Relaxed structures: F-43m BeS(110) on P63/m Si3N4(10-10)

4 cells of BeS(110) on 3 of Si3N4(10-10), with [1-11] along [1-213]; the film is strained by +3.4% and −4.4% in the plane and +0.9% along its normal. The learned potential PET-MAD placed the film on the substrate, for up to three pairs of terminations. DFT then relaxed up to 6 Å on each side of the interface, with the rest of the substrate held and the rest of the film rigid, and the same atoms of each slab alone.

The strained slab of F-43m BeS(110) alone (44 Be and 44 S atoms), relaxed in r2SCAN+rVV10:
88
Lattice="2.9027 7.5971 0 -8.7082 0 0 0 0 30.72" pbc="T T F"
S -0.605 1.27 6.605
S -6.411 3.169 6.605
S -3.508 5.068 6.606
S -0.605 6.968 6.605
Be -2.581 1.09 7.074
Be 0.322 2.989 7.074
Be -5.484 4.888 7.075
Be -2.581 6.787 7.075
S -6.435 0.369 8.439
Be 0.116 0.395 8.37
Be -5.689 2.294 8.371
S -3.532 2.269 8.439
Be -2.786 4.194 8.371
S -0.63 4.168 8.439
Be 0.116 6.093 8.37
S 2.273 6.067 8.439
Be -2.775 1.342 10.179
S -0.622 1.313 10.153
S -6.427 3.212 10.153
Be 0.127 3.24 10.179
Be -5.678 5.14 10.179
S -3.524 5.112 10.153
Be -2.775 7.039 10.179
S -0.621 7.011 10.153
S -6.436 0.37 11.89
Be 0.122 0.396 11.89
Be -5.684 2.296 11.89
S -3.533 2.269 11.89
Be -2.781 4.195 11.89
S -0.63 4.169 11.89
Be 0.122 6.094 11.89
S 2.273 6.068 11.89
Be -2.781 1.346 13.625
S -0.63 1.32 13.624
S -6.436 3.219 13.624
Be 0.122 3.245 13.625
Be -5.684 5.144 13.625
S -3.533 5.118 13.624
Be -2.781 7.044 13.625
S -0.63 7.018 13.624
S -6.436 0.37 15.359
Be 0.122 0.396 15.359
Be -5.684 2.296 15.359
S -3.533 2.269 15.359
Be -2.781 4.195 15.359
S -0.63 4.169 15.359
Be 0.122 6.094 15.359
S 2.273 6.068 15.359
Be -2.781 1.346 17.094
S -0.63 1.32 17.093
S -6.436 3.219 17.093
Be 0.122 3.245 17.094
Be -5.684 5.144 17.094
S -3.533 5.118 17.093
Be -2.781 7.044 17.094
S -0.63 7.018 17.093
S -6.436 0.37 18.828
Be 0.122 0.396 18.828
Be -5.684 2.296 18.828
S -3.533 2.269 18.828
Be -2.781 4.195 18.828
S -0.63 4.169 18.828
Be 0.122 6.094 18.828
S 2.273 6.068 18.828
Be -2.774 1.342 20.532
Be 0.128 3.241 20.532
Be -5.677 5.141 20.532
Be -2.774 7.04 20.532
S -0.623 1.314 20.565
S -6.429 3.214 20.565
S -3.526 5.113 20.565
S -0.623 7.012 20.565
S -6.433 0.371 22.271
Be 0.12 0.395 22.336
Be -5.686 2.295 22.336
S -3.53 2.27 22.271
Be -2.783 4.194 22.336
S -0.627 4.169 22.271
Be 0.12 6.093 22.336
S 2.276 6.069 22.271
Be -2.567 1.076 23.616
Be 0.336 2.975 23.616
Be -5.47 4.874 23.616
Be -2.567 6.774 23.616
S -0.597 1.264 24.106
S -6.402 3.164 24.106
S -3.499 5.063 24.106
S -0.597 6.962 24.106
